Relaxed structures from a DFT study of interstitial Cl in amorphous InGaZnO4 of low density (5.53 g/cm³)

They can include metastable forms and reference structures, such as a clean host or a free molecule. Learned potentials proposed many of the starting structures, and made any amorphous part.

A periodic cell (ClGa24In24O96Zn24, charge -1), relaxed in r2SCAN:
169
Lattice="13.1425 0 0 0 13.1425 0 0 0 13.1425" pbc="T T T"
O 3.681 0.071 0.012
Zn 5.339 4.334 0.091
O 11.538 1.019 0.247
Zn 9.992 7.1 0.224
Zn 7.39 2.125 0.301
O 11.879 7.395 0.348
O 5.361 10.722 0.258
O 3.52 5.041 0.578
O 11.204 4.219 0.775
Ga 6.575 12.076 0.82
Ga 8.359 9.575 0.928
In 11.804 9.698 1.05
Ga 2.156 8.325 1.225
O 6.949 8.356 1.162
O 2.779 10.12 1.227
Zn 2.361 3.513 1.259
O 6.126 5.54 1.331
In 12.749 5.528 1.313
O 4.024 7.837 1.255
O 1.009 13.048 1.3
Ga 5.268 9.239 1.424
O 7.978 11.199 1.469
O 9.952 8.93 1.644
Ga 12.363 0.281 1.678
In 9.306 4.114 1.791
O 9.014 6.214 1.758
Zn 3.914 0.565 1.864
Ga 4.443 6.132 1.927
O 7.471 2.963 2.059
O 11.928 11.625 2.105
O 5.871 0.001 2.201
Cl 9.244 0.576 2.201
O 3.643 2.404 2.237
Ga 7.203 6.779 2.196
O 0.426 9.277 2.151
In 1.547 11.313 2.339
O 0.936 4.179 2.451
O 1.455 6.905 2.495
O 11.886 6.698 3
O 12.333 1.496 3.076
O 5.561 9.875 3.125
O 3.628 5.103 3.339
In 9.998 7.717 3.3
O 3.336 12.422 3.318
O 5.45 6.924 3.409
Ga 0.152 7.899 3.415
In 7.048 1.535 3.462
O 10.208 3.91 3.664
Ga 3.925 3.285 3.783
Ga 1.629 5.333 3.848
O 7.953 7.53 3.774
In 5.329 11.777 3.829
In 10.475 1.843 4.047
O 11.049 9.447 4.19
In 11.891 11.335 4.242
O 0.803 11.654 4.213
In 0.223 2.829 4.251
Zn 6.227 8.58 4.437
Zn 11.354 5.287 4.469
O 5.528 2.887 4.567
O 2.312 3.369 4.769
Ga 4.171 6.488 4.761
O 6.205 0.238 4.878
O 0.025 4.825 4.851
O 10.872 13.001 4.924
O 8.62 1.586 5.048
O 2.368 6.444 5.13
In 2.31 12.852 5.118
O 0.227 8.2 5.206
O 10.315 6.806 5.276
Zn 8.361 6.627 5.536
O 4.531 8.182 5.555
O 5.312 10.885 5.747
O 0.928 1.209 5.782
O 11.676 2.428 5.775
Zn 9.127 12.922 5.845
O 8.014 11.439 5.939
O 3.62 1.268 5.969
Zn 6.076 4.167 6.049
In 11.468 8.498 5.981
Ga 5.453 1.398 6.114
O 4.934 5.602 6.193
O 7.955 4.903 6.317
O 7.288 8.123 6.263
Ga 2.279 2.434 6.397
Zn 8.43 2.89 6.398
Zn 1.497 7.409 6.509
In 3.728 9.815 6.536
In 12.127 0.431 6.622
O 12.345 11.379 6.621
O 2.647 11.568 6.636
Zn 8.113 9.74 6.9
Ga 6.46 11.798 6.856
O 6.55 2.575 7.051
In 5.658 7.254 7.253
O 9.956 9.386 7.267
Zn 0.951 10.857 7.334
Zn 11.605 3.281 7.489
O 1.947 9.111 7.483
O 5.597 0.109 7.551
O 10.098 13.017 7.624
O 11.965 7.985 7.936
O 2.149 3.249 7.958
O 9.571 3.19 7.97
Zn 10.838 11.174 7.97
O 4.661 8.801 8.249
O 1.442 6.663 8.34
O 7.005 10.722 8.309
In 8.216 4.987 8.419
O 12.179 1.468 8.483
O 12.417 4.62 8.498
Ga 10.252 8.103 8.63
Zn 1.231 4.79 8.677
O 6.582 6.252 8.793
O 9.842 6.275 8.788
In 9.666 1.369 9.041
O 1.148 11.753 9.03
Ga 5.91 0.964 9.139
Ga 0.117 7.638 9.146
O 4.987 2.592 9.483
In 2.811 8.711 9.469
O 7.656 0.864 9.646
Zn 3.04 2.728 9.63
Ga 11.285 5.391 9.687
In 5.762 9.944 9.686
O 11.404 10.596 9.675
In 2.933 12.309 9.889
Ga 0.067 1.231 9.979
O 9.373 8.848 10.005
O 1.964 1.169 10.226
O 7.644 4.052 10.234
O 0.857 8.919 10.229
O 3.867 10.414 10.284
O 4.836 13.117 10.317
Zn 5.521 6.718 10.377
O 12.224 6.793 10.425
O 2.177 4.346 10.507
O 3.657 7.173 10.488
Ga 5.898 3.634 10.663
In 0.131 10.912 10.693
O 6.481 8.393 10.845
O 10.442 4.351 10.899
O 12.726 2.736 11.014
O 10.002 1.346 11.067
Ga 10.258 10.201 11.139
Ga 8.207 8.053 11.21
O 12.851 13.021 11.204
Zn 8.289 0.082 11.308
O 5.152 5.125 11.401
Ga 8.768 4.668 11.562
O 9.536 11.822 11.584
Ga 0.959 3.663 11.744
O 1.971 11.638 11.747
In 2.831 5.992 11.944
O 8.71 6.454 11.967
Zn 0.009 7.312 12.042
Zn 11.039 12.955 11.955
Zn 5.074 0.821 12.065
O 11.862 10.221 12.223
O 5.797 2.674 12.315
In 11.009 2.796 12.337
O 9.063 9.165 12.411
In 1.586 0.455 12.507
O 0.698 5.257 12.625
O 6.951 0.285 12.725
O 1.758 7.723 12.702
Zn 3.531 11.132 12.799
O 1.756 2.491 12.896
O 8.81 3.414 12.911

A periodic cell (ClGa24In24O96Zn24, charge -1), relaxed in HSE06:
169
Lattice="13.1425 0 0 0 13.1425 0 0 0 13.1425" pbc="T T T"
O 3.684 0.061 0.046
Zn 5.305 4.393 0.013
Zn 9.958 7.076 0.173
O 11.517 1.041 0.259
Zn 7.376 2.139 0.311
O 11.827 7.332 0.327
O 5.352 10.719 0.282
O 3.51 5.104 0.531
O 11.199 4.196 0.762
Ga 6.564 12.076 0.841
Ga 8.354 9.565 0.919
In 11.741 9.817 1.117
Zn 2.333 3.572 1.225
In 12.715 5.561 1.199
O 4.026 7.862 1.223
O 6.952 8.352 1.161
O 6.114 5.526 1.33
Ga 2.162 8.348 1.257
O 2.751 10.134 1.295
O 0.958 13.005 1.281
Ga 5.284 9.236 1.438
O 7.989 11.2 1.414
Ga 12.344 0.327 1.695
O 9.011 6.206 1.724
O 9.943 8.991 1.683
In 9.321 4.109 1.777
Zn 3.923 0.602 1.891
Ga 4.439 6.152 1.897
O 7.521 2.94 2.078
O 11.839 11.694 2.129
O 3.614 2.441 2.207
Ga 7.204 6.762 2.171
O 0.336 9.359 2.184
O 5.866 13.141 2.221
Cl 9.251 0.541 2.279
O 0.924 4.285 2.411
In 1.531 11.335 2.378
O 1.512 7.039 2.565
O 11.898 6.725 2.973
O 12.345 1.544 3.086
O 5.595 9.905 3.12
O 3.615 5.129 3.314
In 10.006 7.716 3.276
O 3.324 12.443 3.339
O 5.435 6.948 3.378
Ga 0.122 7.954 3.412
In 7.071 1.531 3.482
O 10.216 3.914 3.648
Ga 3.915 3.312 3.746
O 7.965 7.496 3.745
Ga 1.613 5.402 3.808
In 5.308 11.787 3.846
In 10.49 1.867 4.073
O 11.038 9.47 4.214
O 0.764 11.709 4.213
In 0.235 2.863 4.263
In 11.869 11.351 4.262
Zn 11.375 5.3 4.421
Zn 6.236 8.573 4.412
O 5.509 2.881 4.529
O 2.317 3.337 4.746
Ga 4.167 6.503 4.739
O 0.042 4.849 4.83
O 6.207 0.241 4.88
O 10.895 13.024 4.951
O 8.637 1.597 5.062
O 2.378 6.422 5.149
In 2.301 12.861 5.133
O 10.323 6.817 5.245
O 0.205 8.203 5.212
Zn 8.377 6.616 5.51
O 4.543 8.188 5.534
O 0.94 1.215 5.786
O 11.702 2.451 5.789
O 5.299 10.896 5.755
Zn 9.145 12.934 5.863
O 3.628 1.242 6.004
Zn 6.089 4.161 5.986
In 11.451 8.487 5.978
O 8.029 11.45 5.959
Ga 5.456 1.387 6.125
O 4.97 5.612 6.14
O 7.304 8.12 6.234
O 7.966 4.907 6.326
Ga 2.299 2.433 6.382
Zn 8.429 2.896 6.413
Zn 1.486 7.403 6.501
In 3.741 9.788 6.543
In 12.148 0.45 6.627
O 12.353 11.407 6.646
O 2.639 11.515 6.577
Zn 8.129 9.735 6.889
Ga 6.465 11.783 6.854
O 6.543 2.589 7.015
In 5.693 7.229 7.213
O 9.966 9.38 7.288
Zn 0.963 10.85 7.332
Zn 11.611 3.26 7.547
O 1.958 9.096 7.488
O 5.636 0.102 7.56
O 10.107 13.032 7.653
O 2.19 3.261 7.933
O 11.97 7.994 7.929
O 9.574 3.161 7.985
Zn 10.86 11.184 7.989
O 4.654 8.708 8.234
O 6.976 10.681 8.294
In 8.215 5.001 8.414
O 1.448 6.663 8.355
O 12.246 1.454 8.476
O 12.42 4.632 8.538
Ga 10.263 8.088 8.634
Zn 1.242 4.774 8.691
O 6.586 6.258 8.78
O 9.846 6.268 8.79
O 1.167 11.758 9.029
In 9.601 1.357 9.053
Ga 0.102 7.604 9.144
Ga 5.911 0.883 9.183
In 2.796 8.648 9.441
O 5.014 2.519 9.499
Zn 3.061 2.72 9.607
In 5.734 9.888 9.644
O 7.655 0.768 9.69
Ga 11.296 5.417 9.726
O 11.417 10.624 9.716
In 2.942 12.284 9.91
Ga 0.096 1.198 9.982
O 9.395 8.837 10.017
O 3.836 10.38 10.149
O 1.984 1.145 10.228
O 7.692 3.984 10.184
O 0.837 8.906 10.234
Zn 5.475 6.707 10.367
O 12.19 6.854 10.446
O 4.835 13.059 10.356
O 2.175 4.315 10.491
Ga 5.948 3.578 10.641
O 3.603 7.171 10.576
In 0.157 10.923 10.668
O 6.477 8.387 10.824
O 10.457 4.347 10.91
O 12.737 2.679 11.035
O 10.001 1.32 11.058
Ga 8.196 8.034 11.187
Ga 10.293 10.146 11.159
O 12.876 12.988 11.223
O 5.257 5.089 11.333
Zn 8.327 0.008 11.364
Ga 8.766 4.635 11.536
Ga 0.997 3.59 11.727
O 9.615 11.761 11.683
O 1.995 11.618 11.755
O 8.678 6.421 11.911
In 2.628 6.062 11.988
Zn 12.965 7.889 12.003
Zn 11.062 12.987 11.95
Zn 5.08 0.814 12.086
O 11.959 9.941 12.206
O 5.8 2.666 12.317
In 11.011 2.795 12.328
O 9.082 9.088 12.425
In 1.608 0.43 12.523
O 0.762 5.149 12.648
O 6.96 0.272 12.742
O 1.609 7.773 12.776
O 1.791 2.442 12.897
O 8.809 3.407 12.899
Zn 3.517 11.153 12.891
